Relaxed structures from a DFT study of Si at the Σ5 (210)[001] symmetric tilt grain boundary in fcc Rh

They can include metastable forms and reference structures, such as a clean host or a free molecule. Learned potentials proposed many of the starting structures, and made any amorphous part.

A periodic cell (Rh150Si), relaxed in r2SCAN with the first 25 atoms held:
151
Lattice="9.5015 -4.2492 0 0 8.4984 0 0 0 26.248" pbc="T T T"
Rh 6.651 -1.635 1.146
Rh 0.95 2.614 1.146
Rh 4.751 2.614 1.146
Rh 8.551 2.614 1.146
Rh 2.85 6.863 1.146
Rh 8.551 -3.368 1.787
Rh 2.85 0.881 1.787
Rh 6.651 0.881 1.787
Rh 0.95 5.13 1.787
Rh 4.751 5.13 1.787
Rh 8.551 -3.421 24.378
Rh 2.85 0.828 24.378
Rh 6.651 0.828 24.378
Rh 0.95 5.077 24.378
Rh 4.751 5.077 24.378
Rh 6.651 -1.704 25.025
Rh 0.95 2.545 25.025
Rh 4.751 2.545 25.025
Rh 8.551 2.545 25.025
Rh 2.85 6.794 25.025
Rh 0.95 0.021 26.214
Rh 4.751 0.021 26.214
Rh 8.551 0.021 26.214
Rh 2.85 4.27 26.214
Rh 6.651 4.27 26.214
Rh 4.75 -0.819 2.683
Rh 8.551 -0.819 2.683
Rh 2.852 3.431 2.683
Rh 6.651 3.432 2.683
Rh 0.95 7.681 2.683
Rh 6.649 -2.544 3.568
Rh 0.951 1.705 3.568
Rh 4.751 1.707 3.566
Rh 8.551 1.708 3.563
Rh 2.849 5.956 3.566
Rh 2.851 0.022 4.367
Rh 6.649 0.022 4.36
Rh 0.95 4.271 4.36
Rh 4.748 4.272 4.367
Rh 8.55 4.272 4.367
Rh 4.748 -1.684 5.23
Rh 8.55 -1.684 5.228
Rh 2.851 2.565 5.23
Rh 6.649 2.57 5.229
Rh 0.95 6.819 5.228
Rh 0.95 0.87 6.109
Rh 4.754 0.871 6.102
Rh 8.551 0.879 6.08
Rh 2.847 5.12 6.102
Rh 6.651 5.119 6.109
Rh 2.849 -0.818 6.895
Rh 6.649 -0.818 6.886
Rh 0.95 3.431 6.886
Rh 4.751 3.431 6.895
Rh 8.551 3.43 6.895
Rh 8.551 -2.518 7.774
Rh 2.854 1.729 7.767
Rh 6.653 1.736 7.768
Rh 0.948 5.984 7.768
Rh 4.747 5.978 7.768
Rh 0.949 0.027 8.645
Rh 4.758 0.024 8.627
Rh 8.551 0.04 8.579
Rh 2.842 4.273 8.627
Rh 6.652 4.276 8.645
Rh 6.643 -1.659 9.419
Rh 0.957 2.59 9.419
Rh 4.753 2.587 9.439
Rh 8.55 2.589 9.444
Rh 2.847 6.836 9.44
Rh 8.55 -3.393 10.319
Rh 2.879 0.852 10.292
Rh 6.645 0.873 10.313
Rh 0.955 5.123 10.313
Rh 4.72 5.1 10.293
Rh 8.551 -0.787 11.104
Rh 4.735 -0.839 11.221
Rh 2.864 3.411 11.221
Rh 6.638 3.396 11.226
Rh 0.962 7.646 11.225
Rh 6.569 -2.578 11.862
Rh 1.031 1.671 11.863
Rh 4.748 1.686 11.894
Rh 8.551 1.702 11.896
Rh 2.851 5.936 11.894
Si 8.551 -1.899 13.072
Rh 2.848 -0.014 13.085
Rh 6.628 -0.024 13.087
Rh 0.974 4.227 13.086
Rh 4.754 4.234 13.086
Rh 8.553 4.201 13.096
Rh 6.584 -2.622 14.309
Rh 1.015 1.626 14.309
Rh 4.749 1.638 14.277
Rh 8.55 1.653 14.274
Rh 2.85 5.887 14.277
Rh 4.737 -0.88 14.943
Rh 2.864 3.369 14.943
Rh 6.64 3.357 14.939
Rh 0.962 7.606 14.939
Rh 8.551 -0.832 15.065
Rh 8.55 -3.436 15.85
Rh 2.877 0.809 15.868
Rh 6.645 0.831 15.852
Rh 0.955 5.081 15.853
Rh 4.723 5.059 15.868
Rh 6.642 -1.706 16.748
Rh 0.957 2.544 16.747
Rh 4.752 2.541 16.724
Rh 8.55 2.542 16.721
Rh 2.848 6.79 16.724
Rh 0.95 -0.022 17.521
Rh 4.758 -0.023 17.537
Rh 2.843 4.226 17.537
Rh 6.651 4.228 17.521
Rh 8.551 -0.008 17.589
Rh 8.551 -2.567 18.395
Rh 2.853 1.68 18.398
Rh 6.652 1.687 18.398
Rh 0.948 5.936 18.399
Rh 4.747 5.929 18.399
Rh 2.85 -0.87 19.27
Rh 6.649 -0.869 19.28
Rh 0.951 3.38 19.279
Rh 4.75 3.379 19.269
Rh 8.551 3.379 19.271
Rh 0.95 0.816 20.055
Rh 4.753 0.817 20.061
Rh 8.552 0.826 20.084
Rh 2.847 5.066 20.061
Rh 6.651 5.065 20.055
Rh 4.75 -1.736 20.938
Rh 8.552 -1.737 20.94
Rh 2.852 2.513 20.937
Rh 6.65 2.517 20.939
Rh 0.951 6.767 20.939
Rh 2.852 -0.033 21.801
Rh 6.65 -0.034 21.808
Rh 0.95 4.215 21.808
Rh 4.749 4.216 21.8
Rh 8.551 4.217 21.8
Rh 6.649 -2.601 22.595
Rh 0.952 1.649 22.595
Rh 4.752 1.65 22.597
Rh 8.552 1.651 22.599
Rh 2.85 5.899 22.597
Rh 4.75 -0.872 23.485
Rh 8.552 -0.872 23.485
Rh 2.852 3.377 23.484
Rh 6.652 3.379 23.484
Rh 0.95 7.628 23.485

A periodic cell (Rh149Si), relaxed in r2SCAN with the first 25 atoms held:
150
Lattice="9.5015 -4.2492 0 0 8.4984 0 0 0 26.248" pbc="T T T"
Rh 6.651 -1.635 1.146
Rh 0.95 2.614 1.146
Rh 4.751 2.614 1.146
Rh 8.551 2.614 1.146
Rh 2.85 6.863 1.146
Rh 8.551 -3.368 1.787
Rh 2.85 0.881 1.787
Rh 6.651 0.881 1.787
Rh 0.95 5.13 1.787
Rh 4.751 5.13 1.787
Rh 8.551 -3.421 24.378
Rh 2.85 0.828 24.378
Rh 6.651 0.828 24.378
Rh 0.95 5.077 24.378
Rh 4.751 5.077 24.378
Rh 6.651 -1.704 25.025
Rh 0.95 2.545 25.025
Rh 4.751 2.545 25.025
Rh 8.551 2.545 25.025
Rh 2.85 6.794 25.025
Rh 0.95 0.021 26.214
Rh 4.751 0.021 26.214
Rh 8.551 0.021 26.214
Rh 2.85 4.27 26.214
Rh 6.651 4.27 26.214
Rh 4.75 -0.815 2.696
Rh 8.552 -0.817 2.699
Rh 2.851 3.433 2.699
Rh 6.652 3.434 2.696
Rh 0.95 7.682 2.697
Rh 6.651 -2.535 3.583
Rh 0.95 1.713 3.583
Rh 4.751 1.714 3.583
Rh 8.552 1.712 3.584
Rh 2.85 5.961 3.584
Rh 2.85 0.03 4.383
Rh 6.65 0.03 4.385
Rh 0.95 4.276 4.394
Rh 4.752 4.279 4.385
Rh 8.551 4.279 4.384
Rh 4.75 -1.673 5.254
Rh 8.55 -1.674 5.258
Rh 2.851 2.575 5.258
Rh 6.651 2.576 5.254
Rh 0.95 6.825 5.254
Rh 0.951 0.883 6.138
Rh 4.749 0.884 6.136
Rh 8.551 0.88 6.139
Rh 2.852 5.129 6.139
Rh 6.654 5.133 6.136
Rh 2.849 -0.805 6.922
Rh 6.648 -0.804 6.926
Rh 0.95 3.439 6.936
Rh 4.755 3.445 6.926
Rh 8.553 3.444 6.922
Rh 8.556 -2.502 7.817
Rh 2.848 1.746 7.816
Rh 6.654 1.748 7.803
Rh 0.951 5.996 7.805
Rh 4.75 5.997 7.803
Rh 4.743 0.048 8.676
Rh 8.553 0.04 8.685
Rh 0.951 0.051 8.685
Rh 2.849 4.289 8.685
Rh 6.66 4.297 8.676
Rh 6.651 -1.636 9.471
Rh 0.951 2.603 9.506
Rh 4.752 2.613 9.471
Rh 8.557 2.614 9.469
Rh 2.846 6.863 9.469
Rh 8.569 -3.36 10.392
Rh 2.833 0.89 10.392
Rh 6.649 0.889 10.352
Rh 0.95 5.128 10.361
Rh 4.753 5.138 10.352
Rh 4.748 -0.813 11.261
Rh 8.552 -0.816 11.283
Rh 2.851 3.433 11.282
Rh 6.654 3.437 11.261
Rh 0.951 7.687 11.274
Rh 6.647 -2.524 11.901
Rh 4.756 1.726 11.901
Rh 8.55 1.716 11.903
Rh 2.853 5.966 11.903
Rh 0.951 1.702 12.095
Rh 2.866 -0.009 13.075
Rh 6.639 -0.007 13.088
Rh 4.766 4.241 13.088
Rh 8.538 4.24 13.075
Rh 0.951 4.262 13.075
Rh 6.639 -2.602 14.264
Rh 4.761 1.646 14.264
Rh 8.539 1.646 14.27
Rh 2.862 5.895 14.27
Si 0.949 1.663 14.389
Rh 8.575 -0.895 14.848
Rh 2.827 3.354 14.848
Rh 4.754 -0.867 14.91
Rh 6.65 3.382 14.91
Rh 0.951 7.633 14.881
Rh 8.576 -3.423 15.752
Rh 2.824 0.827 15.751
Rh 6.647 0.833 15.817
Rh 0.95 5.067 15.804
Rh 4.755 5.082 15.817
Rh 6.66 -1.709 16.688
Rh 0.949 2.55 16.666
Rh 4.742 2.541 16.688
Rh 8.554 2.552 16.689
Rh 2.848 6.802 16.689
Rh 0.95 -0.016 17.477
Rh 4.758 -0.023 17.504
Rh 8.55 -0.028 17.479
Rh 2.852 4.221 17.478
Rh 6.645 4.226 17.504
Rh 8.555 -2.566 18.351
Rh 2.846 1.683 18.351
Rh 6.654 1.687 18.364
Rh 0.95 5.931 18.356
Rh 4.747 5.935 18.364
Rh 2.849 -0.866 19.239
Rh 6.649 -0.87 19.233
Rh 0.95 3.382 19.249
Rh 4.752 3.379 19.233
Rh 8.553 3.384 19.239
Rh 0.951 0.823 20.022
Rh 4.75 0.819 20.03
Rh 8.55 0.818 20.022
Rh 2.853 5.067 20.023
Rh 6.652 5.068 20.031
Rh 4.75 -1.733 20.915
Rh 8.548 -1.733 20.909
Rh 2.855 2.516 20.909
Rh 6.652 2.517 20.915
Rh 0.951 6.766 20.91
Rh 2.85 -0.03 21.783
Rh 6.651 -0.031 21.782
Rh 0.95 4.216 21.778
Rh 4.75 4.218 21.782
Rh 8.552 4.219 21.782
Rh 6.651 -2.597 22.581
Rh 0.951 1.65 22.581
Rh 4.752 1.653 22.581
Rh 8.552 1.652 22.579
Rh 2.85 5.901 22.579
Rh 4.752 -0.871 23.471
Rh 8.552 -0.873 23.468
Rh 2.851 3.376 23.468
Rh 6.651 3.378 23.471
Rh 0.95 7.626 23.47

A periodic cell (Rh149Si), relaxed in r2SCAN with the first 25 atoms held:
150
Lattice="9.5015 -4.2492 0 0 8.4984 0 0 0 26.248" pbc="T T T"
Rh 6.651 -1.635 1.146
Rh 0.95 2.614 1.146
Rh 4.751 2.614 1.146
Rh 8.551 2.614 1.146
Rh 2.85 6.863 1.146
Rh 8.551 -3.368 1.787
Rh 2.85 0.881 1.787
Rh 6.651 0.881 1.787
Rh 0.95 5.13 1.787
Rh 4.751 5.13 1.787
Rh 8.551 -3.421 24.378
Rh 2.85 0.828 24.378
Rh 6.651 0.828 24.378
Rh 0.95 5.077 24.378
Rh 4.751 5.077 24.378
Rh 6.651 -1.704 25.025
Rh 0.95 2.545 25.025
Rh 4.751 2.545 25.025
Rh 8.551 2.545 25.025
Rh 2.85 6.794 25.025
Rh 0.95 0.021 26.214
Rh 4.751 0.021 26.214
Rh 8.551 0.021 26.214
Rh 2.85 4.27 26.214
Rh 6.651 4.27 26.214
Rh 4.751 -0.816 2.696
Rh 8.552 -0.819 2.699
Rh 2.851 3.431 2.699
Rh 6.651 3.433 2.696
Rh 0.95 7.68 2.697
Rh 6.65 -2.538 3.581
Rh 0.95 1.709 3.581
Rh 4.751 1.712 3.582
Rh 8.552 1.711 3.583
Rh 2.849 5.96 3.583
Rh 2.85 0.029 4.384
Rh 6.651 0.027 4.385
Rh 0.95 4.275 4.388
Rh 4.75 4.277 4.385
Rh 8.551 4.277 4.385
Rh 4.749 -1.677 5.252
Rh 8.547 -1.677 5.259
Rh 2.853 2.572 5.259
Rh 6.651 2.573 5.252
Rh 0.95 6.823 5.257
Rh 0.95 0.881 6.141
Rh 4.75 0.878 6.132
Rh 8.55 0.877 6.139
Rh 2.852 5.126 6.139
Rh 6.652 5.127 6.132
Rh 2.848 -0.808 6.925
Rh 6.649 -0.813 6.931
Rh 0.949 3.439 6.916
Rh 4.752 3.437 6.93
Rh 8.553 3.441 6.925
Rh 8.555 -2.511 7.817
Rh 2.846 1.738 7.817
Rh 6.655 1.741 7.801
Rh 0.95 5.988 7.809
Rh 4.747 5.99 7.8
Rh 0.95 0.039 8.69
Rh 4.756 0.032 8.66
Rh 8.549 0.028 8.684
Rh 2.852 4.277 8.684
Rh 6.645 4.281 8.66
Rh 6.66 -1.656 9.475
Rh 0.95 2.606 9.497
Rh 4.742 2.594 9.476
Rh 8.554 2.607 9.473
Rh 2.848 6.856 9.474
Rh 6.644 0.884 10.346
Rh 4.757 5.133 10.346
Rh 8.578 -3.373 10.422
Rh 2.822 0.876 10.422
Rh 0.95 5.121 10.362
Rh 4.753 -0.82 11.253
Rh 8.565 -0.844 11.304
Rh 2.837 3.406 11.303
Rh 6.648 3.429 11.253
Rh 0.949 7.678 11.284
Si 0.95 1.741 11.781
Rh 6.636 -2.544 11.908
Rh 4.764 1.705 11.907
Rh 8.538 1.701 11.899
Rh 2.864 5.951 11.899
Rh 2.873 -0.024 13.104
Rh 6.638 -0.009 13.09
Rh 0.952 4.219 13.091
Rh 4.765 4.24 13.09
Rh 8.53 4.226 13.103
Rh 0.949 1.65 14.078
Rh 6.647 -2.585 14.272
Rh 4.753 1.665 14.271
Rh 8.55 1.654 14.266
Rh 2.85 5.903 14.266
Rh 4.749 -0.863 14.904
Rh 8.552 -0.867 14.885
Rh 2.851 3.382 14.884
Rh 6.654 3.386 14.905
Rh 0.95 7.639 14.888
Rh 8.569 -3.412 15.776
Rh 2.831 0.838 15.776
Rh 6.649 0.835 15.814
Rh 0.95 5.075 15.803
Rh 4.752 5.084 15.814
Rh 6.651 -1.692 16.695
Rh 0.95 2.547 16.661
Rh 4.751 2.558 16.695
Rh 8.557 2.558 16.694
Rh 2.844 6.808 16.694
Rh 0.95 -0.006 17.481
Rh 4.743 -0.008 17.49
Rh 8.553 -0.016 17.482
Rh 2.849 4.233 17.482
Rh 6.659 4.241 17.49
Rh 8.555 -2.559 18.352
Rh 2.846 1.69 18.352
Rh 6.652 1.692 18.363
Rh 0.95 5.939 18.362
Rh 4.749 5.941 18.363
Rh 2.849 -0.864 19.243
Rh 6.647 -0.863 19.239
Rh 0.95 3.381 19.23
Rh 4.754 3.386 19.239
Rh 8.552 3.386 19.243
Rh 0.95 0.823 20.026
Rh 4.749 0.824 20.028
Rh 8.551 0.82 20.025
Rh 2.852 5.07 20.024
Rh 6.654 5.074 20.028
Rh 4.751 -1.73 20.914
Rh 8.551 -1.731 20.91
Rh 2.852 2.518 20.91
Rh 6.652 2.519 20.913
Rh 0.951 6.768 20.913
Rh 2.849 -0.029 21.784
Rh 6.65 -0.029 21.783
Rh 0.95 4.217 21.774
Rh 4.751 4.22 21.783
Rh 8.552 4.22 21.784
Rh 6.651 -2.595 22.58
Rh 0.95 1.653 22.579
Rh 4.751 1.654 22.58
Rh 8.552 1.653 22.579
Rh 2.85 5.902 22.579
Rh 4.751 -0.871 23.471
Rh 8.552 -0.871 23.468
Rh 2.851 3.378 23.468
Rh 6.652 3.378 23.471
Rh 0.95 7.627 23.47

A periodic cell (Rh150Si), relaxed in r2SCAN with the first 25 atoms held:
151
Lattice="9.5015 -4.2492 0 0 8.4984 0 0 0 26.248" pbc="T T T"
Rh 6.651 -1.635 1.146
Rh 0.95 2.614 1.146
Rh 4.751 2.614 1.146
Rh 8.551 2.614 1.146
Rh 2.85 6.863 1.146
Rh 8.551 -3.368 1.787
Rh 2.85 0.881 1.787
Rh 6.651 0.881 1.787
Rh 0.95 5.13 1.787
Rh 4.751 5.13 1.787
Rh 8.551 -3.421 24.378
Rh 2.85 0.828 24.378
Rh 6.651 0.828 24.378
Rh 0.95 5.077 24.378
Rh 4.751 5.077 24.378
Rh 6.651 -1.704 25.025
Rh 0.95 2.545 25.025
Rh 4.751 2.545 25.025
Rh 8.551 2.545 25.025
Rh 2.85 6.794 25.025
Rh 0.95 0.021 26.214
Rh 4.751 0.021 26.214
Rh 8.551 0.021 26.214
Rh 2.85 4.27 26.214
Rh 6.651 4.27 26.214
Rh 4.75 -0.807 2.684
Rh 8.551 -0.808 2.684
Rh 2.852 3.442 2.683
Rh 6.65 3.445 2.682
Rh 0.951 7.694 2.682
Rh 6.649 -2.525 3.572
Rh 0.951 1.724 3.572
Rh 4.751 1.725 3.567
Rh 8.551 1.728 3.559
Rh 2.849 5.975 3.567
Rh 2.852 0.047 4.367
Rh 6.65 0.046 4.361
Rh 0.95 4.295 4.361
Rh 4.748 4.296 4.367
Rh 8.551 4.296 4.367
Rh 4.748 -1.652 5.235
Rh 8.551 -1.652 5.234
Rh 2.852 2.597 5.234
Rh 6.649 2.601 5.227
Rh 0.951 6.851 5.227
Rh 0.951 0.908 6.113
Rh 4.754 0.911 6.105
Rh 8.552 0.919 6.075
Rh 2.848 5.16 6.105
Rh 6.651 5.157 6.113
Rh 2.849 -0.773 6.897
Rh 6.654 -0.771 6.883
Rh 0.948 3.478 6.883
Rh 4.752 3.476 6.897
Rh 8.551 3.472 6.894
Rh 8.552 -2.476 7.777
Rh 2.853 1.779 7.776
Rh 6.658 1.786 7.769
Rh 0.944 6.035 7.769
Rh 4.749 6.028 7.776
Rh 4.757 0.084 8.625
Rh 8.552 0.097 8.594
Rh 2.844 4.334 8.626
Rh 0.944 0.083 8.654
Rh 6.656 4.332 8.654
Rh 6.647 -1.598 9.414
Rh 0.954 2.651 9.414
Rh 4.757 2.653 9.438
Rh 2.845 6.902 9.438
Rh 8.551 2.656 9.451
Rh 8.551 -3.325 10.348
Rh 2.856 0.923 10.312
Rh 6.648 0.942 10.314
Rh 0.953 5.192 10.314
Rh 4.745 5.173 10.313
Rh 8.552 -0.717 11.062
Rh 4.73 -0.77 11.2
Rh 2.872 3.479 11.199
Rh 6.653 3.483 11.248
Rh 0.948 7.732 11.247
Rh 6.591 -2.44 11.89
Rh 1.011 1.809 11.89
Rh 4.737 1.774 11.888
Rh 8.552 1.784 11.917
Rh 2.864 6.024 11.889
Rh 6.532 0.078 12.988
Rh 1.071 4.328 12.988
Rh 2.873 -0.035 13.08
Rh 4.729 4.211 13.082
Rh 8.553 4.208 13.13
Rh 8.551 -1.624 13.378
Rh 6.506 -2.798 14.292
Rh 8.551 1.427 14.295
Rh 1.094 1.451 14.292
Rh 4.728 1.569 14.285
Rh 2.873 5.817 14.285
Rh 4.754 -0.95 14.915
Rh 6.647 3.248 14.93
Rh 2.846 3.299 14.916
Rh 0.955 7.497 14.931
Si 8.55 -0.795 15.447
Rh 8.551 -3.484 15.791
Rh 2.886 0.744 15.889
Rh 6.625 0.754 15.851
Rh 0.975 5.004 15.851
Rh 4.715 4.993 15.89
Rh 6.647 -1.782 16.705
Rh 0.953 2.468 16.704
Rh 4.735 2.48 16.733
Rh 8.551 2.475 16.695
Rh 2.867 6.73 16.733
Rh 0.945 -0.089 17.512
Rh 4.77 -0.098 17.544
Rh 2.83 4.151 17.545
Rh 6.657 4.16 17.512
Rh 8.551 -0.048 17.626
Rh 8.551 -2.629 18.385
Rh 2.865 1.615 18.416
Rh 6.647 1.636 18.405
Rh 0.953 5.886 18.405
Rh 4.735 5.864 18.416
Rh 2.847 -0.917 19.274
Rh 6.654 -0.919 19.277
Rh 0.947 3.33 19.276
Rh 4.754 3.332 19.274
Rh 8.551 3.33 19.26
Rh 0.947 0.776 20.05
Rh 4.755 0.773 20.062
Rh 8.552 0.798 20.121
Rh 2.845 5.023 20.062
Rh 6.654 5.026 20.05
Rh 4.75 -1.769 20.939
Rh 8.552 -1.766 20.934
Rh 2.852 2.48 20.939
Rh 6.652 2.488 20.941
Rh 0.95 6.737 20.942
Rh 2.852 -0.056 21.802
Rh 6.647 -0.057 21.807
Rh 0.954 4.192 21.807
Rh 4.748 4.193 21.802
Rh 8.551 4.195 21.799
Rh 6.649 -2.618 22.594
Rh 0.952 1.632 22.594
Rh 4.754 1.631 22.599
Rh 8.552 1.637 22.612
Rh 2.848 5.881 22.599
Rh 4.749 -0.883 23.485
Rh 8.552 -0.886 23.483
Rh 2.853 3.365 23.485
Rh 6.65 3.37 23.484
Rh 0.951 7.619 23.485

A periodic cell (Rh150Si), relaxed in r2SCAN with the first 25 atoms held:
151
Lattice="9.5015 -4.2492 0 0 8.4984 0 0 0 26.248" pbc="T T T"
Rh 6.651 -1.635 1.146
Rh 0.95 2.614 1.146
Rh 4.751 2.614 1.146
Rh 8.551 2.614 1.146
Rh 2.85 6.863 1.146
Rh 8.551 -3.368 1.787
Rh 2.85 0.881 1.787
Rh 6.651 0.881 1.787
Rh 0.95 5.13 1.787
Rh 4.751 5.13 1.787
Rh 8.551 -3.421 24.378
Rh 2.85 0.828 24.378
Rh 6.651 0.828 24.378
Rh 0.95 5.077 24.378
Rh 4.751 5.077 24.378
Rh 6.651 -1.704 25.025
Rh 0.95 2.545 25.025
Rh 4.751 2.545 25.025
Rh 8.551 2.545 25.025
Rh 2.85 6.794 25.025
Rh 0.95 0.021 26.214
Rh 4.751 0.021 26.214
Rh 8.551 0.021 26.214
Rh 2.85 4.27 26.214
Rh 6.651 4.27 26.214
Rh 4.75 -0.821 2.681
Rh 8.551 -0.821 2.681
Rh 2.852 3.428 2.681
Rh 6.651 3.432 2.679
Rh 0.95 7.681 2.678
Rh 6.65 -2.547 3.565
Rh 0.95 1.703 3.565
Rh 4.751 1.703 3.56
Rh 8.551 1.705 3.553
Rh 2.849 5.952 3.56
Rh 2.85 0.018 4.36
Rh 6.65 0.017 4.354
Rh 0.949 4.267 4.354
Rh 4.749 4.268 4.36
Rh 8.55 4.269 4.359
Rh 4.748 -1.69 5.223
Rh 8.55 -1.691 5.225
Rh 2.851 2.559 5.223
Rh 6.649 2.564 5.218
Rh 0.951 6.814 5.218
Rh 0.951 0.863 6.1
Rh 4.754 0.863 6.09
Rh 8.551 0.873 6.063
Rh 2.847 5.113 6.09
Rh 6.649 5.112 6.1
Rh 2.85 -0.829 6.884
Rh 6.648 -0.826 6.875
Rh 0.951 3.423 6.875
Rh 4.75 3.42 6.884
Rh 8.551 3.427 6.878
Rh 6.653 1.725 7.75
Rh 0.948 5.974 7.749
Rh 8.551 -2.532 7.766
Rh 2.856 1.717 7.759
Rh 4.745 5.966 7.759
Rh 0.952 0.01 8.628
Rh 4.742 0.019 8.616
Rh 8.551 0.046 8.556
Rh 2.859 4.268 8.615
Rh 6.648 4.259 8.628
Rh 6.618 -1.677 9.403
Rh 0.982 2.572 9.402
Rh 4.755 2.58 9.426
Rh 8.55 2.568 9.417
Rh 2.845 6.829 9.426
Rh 8.55 -3.445 10.319
Rh 2.844 0.852 10.316
Rh 6.636 0.865 10.293
Rh 0.964 5.115 10.292
Rh 4.756 5.101 10.316
Rh 8.551 -0.938 10.944
Rh 4.729 -0.846 11.175
Rh 2.87 3.404 11.175
Rh 6.645 3.392 11.227
Rh 0.956 7.642 11.227
Rh 6.649 -2.572 11.884
Rh 0.95 1.678 11.884
Rh 4.726 1.702 11.876
Rh 8.552 1.713 11.873
Rh 2.874 5.951 11.876
Si 8.55 -0.451 13.085
Rh 2.854 -0.037 13.086
Rh 6.325 -0.041 13.081
Rh 1.274 4.209 13.082
Rh 4.748 4.212 13.086
Rh 8.553 4.203 13.086
Rh 6.653 -2.596 14.281
Rh 0.95 1.652 14.281
Rh 4.723 1.677 14.293
Rh 8.552 1.693 14.293
Rh 2.877 5.926 14.293
Rh 6.645 3.368 14.937
Rh 0.958 7.618 14.938
Rh 4.731 -0.869 14.988
Rh 2.87 3.38 14.988
Rh 8.552 -0.967 15.22
Rh 8.551 -3.475 15.845
Rh 2.844 0.824 15.848
Rh 4.758 5.073 15.847
Rh 6.637 0.837 15.87
Rh 0.964 5.086 15.872
Rh 4.755 2.548 16.739
Rh 8.551 2.535 16.749
Rh 2.846 6.797 16.739
Rh 6.619 -1.71 16.762
Rh 0.982 2.539 16.762
Rh 0.953 -0.025 17.537
Rh 4.743 -0.015 17.549
Rh 2.859 4.234 17.548
Rh 6.649 4.224 17.536
Rh 8.552 0.012 17.607
Rh 8.552 -2.57 18.399
Rh 2.856 1.68 18.406
Rh 6.653 1.687 18.416
Rh 0.948 5.937 18.416
Rh 4.745 5.929 18.406
Rh 2.85 -0.87 19.281
Rh 6.649 -0.868 19.29
Rh 0.952 3.381 19.29
Rh 4.75 3.379 19.281
Rh 8.551 3.385 19.288
Rh 0.952 0.818 20.063
Rh 4.755 0.818 20.072
Rh 8.552 0.828 20.1
Rh 2.847 5.068 20.072
Rh 6.65 5.067 20.062
Rh 4.749 -1.736 20.944
Rh 8.552 -1.737 20.942
Rh 2.853 2.513 20.944
Rh 6.65 2.518 20.948
Rh 0.952 6.768 20.949
Rh 2.851 -0.032 21.808
Rh 6.651 -0.033 21.813
Rh 0.95 4.216 21.813
Rh 4.75 4.218 21.807
Rh 8.551 4.219 21.808
Rh 6.651 -2.599 22.598
Rh 0.951 1.65 22.598
Rh 4.752 1.65 22.602
Rh 8.552 1.653 22.609
Rh 2.85 5.899 22.602
Rh 4.75 -0.871 23.487
Rh 8.552 -0.872 23.487
Rh 2.852 3.377 23.487
Rh 6.651 3.381 23.49
Rh 0.951 7.63 23.49
